Relaxed structures: amorphous Al50Si28Y12B10 oxide

A learned potential made each cell by melting and quenching, and DFT then relaxed it at 0 K.

A cell of the glass, with its volume free (Al19B4O62Si10Y5), relaxed in r2SCAN+rVV10:
100
Lattice="10.6509 0 0 0 10.6509 0 0 0 10.6509" pbc="T T T"
O 6.055 7.366 0.034
O 5.685 10.004 0.578
O 1.069 8.075 0.749
O 9.694 1.339 0.797
Si 0.813 6.448 0.785
Al 9.939 10.244 0.838
Si 3.153 2.515 1.054
O 2.112 5.608 1.105
O 8.362 9.237 1.054
O 4.133 1.182 1.228
Y 6.822 3.694 1.203
O 1.645 2.085 1.307
O 7.741 5.837 1.482
Al 6.336 6.858 1.737
Al 0.128 2.757 1.874
O 10.363 6.252 1.929
B 1.173 8.759 1.964
O 3.717 3.612 2.124
O 6.912 1.841 2.212
O 9.189 3.876 2.186
O 0.423 9.874 2.174
Si 9.038 5.504 2.41
B 7.82 9.164 2.365
O 5.246 5.785 2.539
O 6.703 8.369 2.512
Al 2.553 4.846 2.617
Y 5.698 0.285 2.723
O 2.004 8.172 2.844
O 1.086 3.952 3.113
O 10.296 1.694 3.266
O 8.146 10.057 3.287
O 6.903 4.093 3.538
O 8.766 6.307 3.787
Y 8.296 2.397 3.931
Si 5.706 5.06 3.959
O 2.823 6.024 4.035
Al 0.549 0.494 4.187
Si 2.453 7.614 4.287
O 3.857 8.51 4.589
O 2.084 10.366 4.573
Al 0.635 3.481 4.749
O 4.695 0.397 4.777
O 4.616 4.304 4.855
O 6.306 6.323 4.868
O 10.142 9.958 5.028
O 7.371 0.893 5.137
Si 7.926 6.756 5.083
O 9.628 3.744 5.176
Al 8.336 10.019 5.195
Si 3.5 10.059 5.194
O 1.007 1.865 5.334
O 7.695 8.332 5.321
O 1.392 7.843 5.45
Al 3.322 5.085 5.719
O 1.63 4.482 5.839
Y 5.424 7.964 6.331
Al 0.488 9.079 6.279
O 8.455 6.002 6.353
Al 8.819 4.333 6.584
O 3.667 6.552 6.644
Y 5.9 1.541 6.714
O 7.489 3.205 6.848
O 3.632 9.636 6.825
Al 1.354 1.591 7.024
O 6.314 9.85 7.035
O 8.596 10.236 7.091
O 3.093 1.377 7.262
O 3.273 4.04 7.339
B 1.798 4.164 7.299
O 0.803 10.6 7.279
O 0.963 3.125 7.796
O 10.405 8.444 7.752
B 7.46 9.809 7.754
Si 3.535 0.075 8.116
O 6.129 7.124 8.115
O 1.477 5.31 8.155
Al 2.891 6.449 8.243
O 9.13 4.4 8.325
Al 9.974 10.281 8.308
O 5.647 3.081 8.413
Al 7.334 3.688 8.637
O 5.029 0.511 8.707
O 9.723 1.331 8.785
Al 4.156 3.799 8.85
O 2.263 7.838 8.944
Al 0.05 4.654 9.08
O 7.631 9.493 9.065
O 4.25 5.649 9.259
Al 0.602 8.114 9.294
Si 5.793 6.284 9.399
O 2.921 10.402 9.576
O 6.688 4.995 9.776
O 10.419 9.623 9.928
O 0.098 6.331 9.966
Si 9.468 2.217 10.074
O 7.905 2.739 10.085
O 3.455 3.007 10.191
Al 4.431 0.243 10.395
O 10.479 3.487 10.439
Al 6.915 9.018 10.53

A cell of the glass, with its volume free (Al18B4O61Si11Y4), relaxed in r2SCAN+rVV10:
98
Lattice="10.5859 0 0 0 10.5859 0 0 0 10.5859" pbc="T T T"
O 6.669 2.892 0.208
O 2.612 3.341 0.469
O 6.288 10.295 0.503
Y 8.707 3.413 0.716
Si 7.618 9.38 0.726
O 8.88 10.351 0.876
O 3.329 0.226 1.001
Al 5.035 0.773 1.049
O 3.031 7.949 0.956
O 9.855 7.173 1.12
O 10.568 2.282 1.434
Al 10.402 0.444 1.478
O 0.898 9.381 1.725
Al 1.5 3.044 1.806
O 7.449 8.219 1.755
Al 2.723 9.376 1.78
Si 0.207 7.981 2.16
O 8.786 5.083 2.439
Al 8.294 6.888 2.476
O 5.174 1.365 2.675
O 7.81 2.936 2.723
O 1.283 6.954 2.787
O 2.316 2.041 3.13
O 1.188 4.273 3.145
O 10.361 0.476 3.274
B 8.241 4.113 3.268
O 9.61 8.131 3.268
O 6.929 6.45 3.418
Al 3.688 0.927 3.52
O 3.303 9.708 3.467
Si 1.043 5.769 3.887
O 5.027 4.579 4.192
Y 6.547 2.156 4.423
Si 5.818 5.987 4.381
B 0.105 0.368 4.533
Al 1.529 2.973 4.498
O 5.818 9.228 4.524
O 8.118 4.154 4.636
O 10.2 6.119 4.647
O 4.467 6.903 4.56
Al 4.21 8.648 4.679
O 2.169 5.885 4.974
Al 9.896 8.007 5.029
O 4.353 1.273 5.133
O 7.609 0.386 5.164
O 0.705 1.441 5.283
Al 3.666 5.13 5.292
O 10.564 9.8 5.302
O 8.186 8.191 5.42
O 2.97 3.408 5.478
Si 7.075 9.497 5.467
O 0.322 3.814 5.558
Al 9.375 4.732 5.695
O 6.449 5.924 5.928
O 3.473 8.807 6.233
Si 4.076 2.423 6.27
O 5.498 3.232 6.346
Al 0.084 2.468 6.655
O 0.103 7.9 6.652
Al 7.45 7.155 6.785
O 9.005 2.978 6.871
O 8.927 5.961 6.904
O 6.697 8.953 7.016
O 4.104 5.292 7.1
Al 0.255 9.58 7.097
Al 5.894 4.811 7.299
O 3.472 1.957 7.644
O 1.177 5.414 7.676
Al 10.454 6.494 7.658
O 6.984 1.376 7.779
Si 3.167 8.973 7.77
O 1.762 9.793 7.952
O 9.688 10.494 8.032
Si 7.906 2.631 8.056
Al 2.754 5.79 8.118
O 0.726 1.937 8.18
O 7.109 3.995 8.296
O 6.614 6.554 8.253
O 3.128 7.511 8.572
O 4.136 9.871 8.705
Y 6.254 10.291 8.734
Si 10.21 1.06 9.05
O 10.027 7.175 9.171
O 8.948 2.115 9.332
Y 2.689 1.002 9.368
Si 6.829 6.999 9.799
O 7.473 8.561 9.8
O 2.964 5.469 9.918
O 4.689 3.98 9.978
O 4.832 1.628 10.078
O 0.524 0.552 10.294
B 5.475 2.861 10.258
Al 3.717 7.1 10.289
B 3.405 4.217 10.37
Si 9.618 6.226 10.374
O 10.222 4.778 10.497
O 7.958 6.047 10.51
O 5.405 6.961 10.485

A cell of the glass, with its volume free (Al20B3O64Si11Y5), relaxed in r2SCAN+rVV10:
103
Lattice="10.6231 0 0 0 10.6231 0 0 0 10.6231" pbc="T T T"
Si 2.764 0.4 0.379
O 7.437 0.632 0.409
O 8.587 8.462 0.416
O 4.344 0.459 0.544
O 3.494 3.948 0.503
Al 9.447 4.335 0.548
O 6.398 6.64 0.583
Al 5.344 8.095 0.61
Si 7.443 9.579 0.602
Y 0.07 9.073 0.762
Si 2.027 3.281 0.889
O 2.029 1.69 1.012
O 2.128 6.805 1.17
O 2.176 9.779 1.212
Al 8.22 1.597 1.75
O 9.277 2.977 1.75
O 8.861 5.59 1.743
O 6.408 9.142 1.771
Al 7.146 5.978 2.035
O 4.331 7.952 2.145
O 8.863 0.089 2.39
O 1.955 3.795 2.428
Si 3.109 6.926 2.43
O 6.676 4.369 2.629
O 6.706 1.962 2.715
B 6.02 3.215 2.667
O 4.652 3.059 2.763
O 3.734 5.564 3.034
O 0.332 9.526 3.054
Si 3.375 3.984 3.194
O 6.833 7.096 3.353
Al 5.74 8.742 3.439
Y 2.557 9.937 3.414
O 4.641 10.312 3.548
O 2.243 7.637 3.642
Si 9.775 10.395 3.706
Y 9.423 4.491 3.799
Al 5.891 0.843 3.974
O 2.064 1.211 4.093
O 10.571 6.245 4.129
O 6.952 10.051 4.186
O 10.099 1.27 4.335
O 0.677 3.606 4.735
O 3.2 3.595 4.747
Si 0.892 1.956 4.836
Si 1.166 7.008 4.765
O 4.957 7.707 4.852
Al 6.518 6.521 4.991
O 9.276 9.574 5.06
O 5.876 2.098 5.273
O 7.894 5.393 5.291
O 5.276 5.186 5.455
O 2.234 5.965 5.498
Al 4.004 6.459 5.658
O 0.904 8.194 5.801
Al 7.583 9.761 5.799
Al 4.604 3.449 5.851
O 7.29 7.953 6.002
O 9.034 3.592 6.115
Al 1.893 4.219 6.051
B 8.145 4.61 6.417
O 1.066 1.987 6.468
Al 10.077 8.84 6.522
O 6.105 10.431 6.53
O 4.125 1.842 6.738
Si 5.709 1.333 6.962
O 3.423 4.308 7.016
Al 10.287 2.894 7.152
B 7.845 7.623 7.248
O 4.15 6.942 7.345
O 9.201 7.532 7.398
O 3.142 9.897 7.432
O 8.517 10.101 7.396
O 0.696 4.309 7.553
O 0.285 10.05 7.565
O 6.645 2.42 7.693
O 7.633 4.87 7.653
Y 5.104 8.867 8.005
Al 3.368 1.026 8.139
Al 3.869 5.475 8.219
O 9.608 1.801 8.28
O 6.954 7.529 8.258
Si 9.631 0.201 8.386
Al 1.74 9.554 8.404
O 5.109 0.573 8.562
Al 6.903 3.695 8.863
O 3.31 2.526 9.12
O 5.149 4.584 9.087
Al 0.854 4.934 9.199
O 2.427 5.748 9.212
O 2.242 0.29 9.45
O 1.305 8.306 9.538
Y 8.149 6.509 9.745
Si 4.412 3.336 9.931
O 9.891 10.408 9.91
O 10.14 5.725 9.963
O 4.125 7.911 9.956
O 6.251 9.403 10.049
O 8.006 4.198 10.129
Al 5.767 0.738 10.207
Al 2.533 7.245 10.156
O 5.806 2.565 10.268
O 0.772 3.779 10.614

A cell of the glass, with its volume free (Al20B4O64Si11Y4), relaxed in r2SCAN+rVV10:
103
Lattice="10.6817 0 0 0 10.6817 0 0 0 10.6817" pbc="T T T"
Si 8.305 10.497 0.092
O 8.242 1.444 0.173
O 2.055 8.709 0.198
Al 5.493 9.117 0.24
O 4.286 2.359 0.332
Al 5.267 3.786 0.399
O 1.613 3.331 0.629
O 9.589 3.73 0.648
Si 9.686 5.343 1.044
O 0.418 6.148 1.084
Al 1.457 10.33 1.053
O 2.908 6.394 1.171
Al 8.268 2.723 1.342
O 0.173 0.9 1.366
O 6.725 3.508 1.507
Al 1.515 7.572 1.558
O 8.514 9.977 1.663
O 2.727 0.342 2.009
O 4.762 4.573 1.96
O 5.24 8.703 1.981
O 0.543 9.074 2.063
Al 1.492 3.229 2.344
Si 3.594 5.602 2.392
Al 9.709 0.292 2.517
O 8.875 5.304 2.456
O 8.54 1.691 2.783
O 2.464 4.651 3.02
O 7.513 7.151 2.996
O 2.625 8.294 2.986
O 10.673 3.366 3.119
Al 5.927 3.92 3.22
B 7.876 5.904 3.153
Si 4.231 8.179 3.212
Y 7.07 9.118 3.252
O 4.391 6.568 3.404
Si 2.874 0.738 3.556
O 2.357 2.322 3.674
Al 0.977 9.093 3.831
O 4.435 0.768 3.91
O 6.576 2.473 3.993
B 7.898 1.887 4.057
O 7.153 5.037 4.071
O 9.949 10.157 4.08
O 0.409 7.494 4.355
O 5.053 8.848 4.45
O 1.937 10.448 4.458
O 7.438 0.513 4.64
O 4.529 3.998 4.591
Al 2.683 3.846 4.697
Al 10.321 3.752 4.72
Al 5.665 1.188 5.007
O 8.847 2.497 4.973
O 1.22 4.919 5.076
O 9.553 5.347 5.251
Si 0.33 6.267 5.399
O 7.846 8.777 5.405
Al 8.791 10.262 5.387
Al 7.85 5.065 5.788
B 4.974 3.814 5.937
O 5.271 2.482 6.231
Al 4.636 9.065 6.19
O 0.042 3.032 6.329
O 3.141 8.191 6.281
O 2.652 3.148 6.35
O 5.209 0.088 6.465
Al 9.217 2.207 6.748
O 7.486 6.429 6.718
O 5.181 4.814 6.763
Si 7.474 8.024 6.844
O 9.268 0.388 6.851
O 7.833 3.673 6.92
O 0.603 6.834 6.863
O 5.882 8.27 7.183
Si 1.379 2.93 7.295
Al 1.812 7.987 7.381
Al 5.142 1.425 7.658
O 8.597 8.609 7.814
O 1.095 1.434 7.901
O 0.809 9.469 7.876
Al 9.766 9.819 8.132
Y 5.164 6.313 8.324
Al 2.061 0.087 8.415
O 9.099 2.475 8.538
Si 7.613 3.176 8.502
O 3.172 9.419 8.523
O 3.695 1.274 8.624
O 6.428 2.097 8.615
O 1.209 3.838 8.618
O 2.503 7.021 8.858
O 6.876 6.68 9.463
O 7.377 4.367 9.567
Si 3.115 8.319 9.695
B 7.715 5.753 9.843
O 9.623 10.355 9.788
O 4.464 4.809 9.874
Y 0.074 2.143 10.126
Y 2.281 5.001 10.089
O 4.607 7.862 10.073
O 2.022 0.619 10.22
Si 3.691 1.08 10.306
O 7.02 9.659 10.345
O 8.835 6.057 10.555
O 4.46 10.445 10.675

A cell of the glass, with its volume free (Al19B4O64Si11Y5), relaxed in r2SCAN+rVV10:
103
Lattice="10.6978 0 0 0 10.6978 0 0 0 10.6978" pbc="T T T"
O 7.392 5.377 0.005
Y 6.733 1.078 0.07
Al 5.535 5.837 0.067
O 3.453 9.421 0.069
O 10.611 1.672 0.358
Si 10.655 5.025 0.355
O 3.887 6.393 0.522
Al 4.341 8.083 0.544
O 3.426 3.822 0.561
O 9.886 6.4 0.628
Al 1.411 1.054 0.909
Al 2.409 5.613 1.07
O 8.022 8.345 1.154
O 7.563 2.983 1.436
Si 7.3 4.573 1.459
O 1.84 7.253 1.597
O 8.353 0.439 1.716
O 0.798 4.562 1.661
O 5.775 5.098 1.742
O 1.526 10.205 1.719
O 5.9 10.222 1.666
B 3.763 3.674 1.937
Al 9.36 7.448 1.907
Si 1.381 8.649 2.226
Al 7.499 9.72 2.212
O 4.631 8.35 2.29
O 10.461 8.693 2.344
O 1.964 1.958 2.412
Al 8.536 1.964 2.539
O 4.399 2.664 2.516
B 4.86 9.739 2.468
O 3.17 4.781 2.569
O 8.23 5.213 2.621
O 10.15 2.325 3.038
Al 0.886 3.308 2.954
O 4.2 10.545 3.293
Al 3.525 1.458 3.534
Y 4.624 6.247 3.457
O 9.009 7.193 3.734
Y 0.253 0.24 3.794
O 1.999 8.816 3.753
O 7.46 9.21 3.865
O 7.86 1.703 4.107
Si 8.122 5.804 4.176
O 6.618 6.422 4.476
O 1.207 3.904 4.561
O 2.271 0.745 4.744
O 6.522 3.527 4.747
Si 8.686 8.572 4.695
O 2.38 6.539 4.834
O 4.445 7.975 4.929
O 9.892 9.533 4.942
Si 2.789 8.091 4.994
O 4.432 1.942 5.107
B 7.542 2.583 5.054
O 4.068 4.577 5.168
O 8.978 4.954 5.175
Al 2.323 4.917 5.441
Si 5.09 3.357 5.504
O 0.289 1.511 5.695
B 1.604 1.241 5.866
Al 6.011 7.667 5.943
O 8.131 7.808 6.088
O 8.153 2.6 6.294
Y 10.249 3.56 6.301
O 2.444 8.931 6.325
Y 4.313 0.061 6.437
O 5.976 9.262 6.692
O 2.315 1.321 7.024
O 1.515 4.71 7.021
O 5.495 3.462 7.092
O 5.683 6.495 7.131
O 10.489 7.959 7.271
O 6.283 1.051 7.461
Si 8.961 8.217 7.535
Al 1.405 8.42 7.681
O 8.589 9.74 7.744
Al 7.164 2.557 7.797
Al 5.894 5.011 7.843
Al 6.913 10.197 7.871
O 7.517 4.417 8.233
O 10.154 5.425 8.268
O 1.983 6.9 8.287
O 0.179 2.554 8.389
Si 1.084 5.594 8.36
O 4.059 10.471 8.476
Al 1.838 2.037 8.56
O 2.981 3.311 8.763
O 8.302 7.329 8.874
O 1.531 9.622 8.896
O 8.135 1.971 9.24
Al 8.608 5.394 9.228
O 5.008 4.83 9.403
Si 2.889 10.219 9.506
O 6.885 9.886 9.643
Al 9.772 2.368 9.735
Si 4.153 3.444 9.808
O 2.324 1.03 10.049
O 5.237 2.323 10.03
O 1.289 5.246 10.075
Al 7.377 8.301 10.159
O 9.551 4.087 10.35
O 5.837 7.543 10.429

A cell of the glass, with its volume free (Al19B4O62Si10Y5), relaxed in r2SCAN+rVV10:
100
Lattice="11.0238 0 0 0 11.0238 0 0 0 11.0238" pbc="T T T"
O 5.08 8.358 0.267
Y 8.544 3.987 0.448
Al 8.197 9.611 0.432
O 6.596 10.482 0.42
O 8.046 7.797 0.82
O 0.096 0.295 0.977
Al 3.544 8.394 1.062
O 2.013 4.691 1.155
O 3.143 10.105 1.532
O 6.838 3.103 1.632
B 8.195 6.851 1.823
O 8.662 10.704 1.827
O 7.454 5.699 1.888
O 10.506 8.962 1.996
O 9.722 3.48 2.065
O 3.033 7.24 2.136
Y 6.725 1.019 2.157
Si 10.261 10.574 2.191
Al 2.963 5.553 2.325
O 4.685 0.99 2.45
Al 6.283 4.506 2.563
O 4.622 4.968 2.664
O 9.242 6.994 2.692
B 10.262 7.908 2.846
Si 3.548 10.981 2.9
O 10.514 0.121 3.639
O 2.246 0.552 3.592
Al 10.354 3.627 3.616
O 0.02 7.722 3.923
O 0.75 2.67 4.147
O 2.642 5.22 4.057
O 4.216 10.029 4.066
O 6.172 4.122 4.329
Al 0.804 0.902 4.443
O 0.144 5.058 4.362
O 7.343 0.904 4.544
Al 4.337 4.682 4.542
Al 1.711 3.995 4.875
O 9.374 3.09 4.995
Si 10.874 6.524 5.029
O 3.386 3.151 5.106
B 7.875 10.949 5.193
O 9.366 6.373 5.591
O 6.909 7.215 5.621
Si 3.778 9.941 5.627
Y 7.37 3.177 5.765
O 2.178 9.781 5.876
O 8.367 10.021 5.865
O 4.455 5.732 6.061
O 0.24 1.009 6.185
O 0.809 6.993 6.201
Al 10.459 2.602 6.306
O 4.619 8.786 6.309
Al 5.355 7.247 6.382
O 4.173 0.344 6.492
Al 3.778 2.194 6.499
Si 8.069 6.56 6.5
O 0.808 3.744 6.635
Al 1.344 8.523 6.825
O 5.515 2.584 6.919
O 7.562 5.049 7.05
O 2.249 1.808 7.486
O 0.161 9.639 7.544
O 9.262 2.714 7.585
O 3.2 4.014 7.583
Al 1.088 0.222 7.695
Si 1.794 3.342 7.929
O 8.324 7.356 7.91
Al 4.14 5.467 7.976
O 2.395 7.91 8.044
O 5.552 6.689 8.072
Y 9.065 9.536 8.07
O 8.166 0.451 8.244
Al 4.153 0.071 8.318
Si 5.566 2.749 8.562
Al 6.689 5.435 8.569
O 2.533 10.614 8.651
Si 8.484 1.906 8.751
O 5.333 4.327 8.85
O 4.552 1.639 9.071
O 7.106 2.719 9.076
O 5.121 10.007 9.161
O 0.405 0.694 9.311
O 1.229 3.591 9.391
O 3.385 6.023 9.488
Si 2.397 7.27 9.475
O 7.305 8.793 9.786
O 1.02 6.402 9.899
Al 8.156 7.253 9.93
O 9.899 7.459 9.927
O 7.633 5.603 9.997
B 10.677 6.432 10.213
O 9.176 2.049 10.257
O 9.406 10.139 10.307
Si 5.879 9.401 10.392
Al 10.196 0.641 10.505
O 2.428 8.428 10.642
Al 1.173 4.718 10.724
Y 1.886 10.564 10.678
O 10.399 5.227 10.834
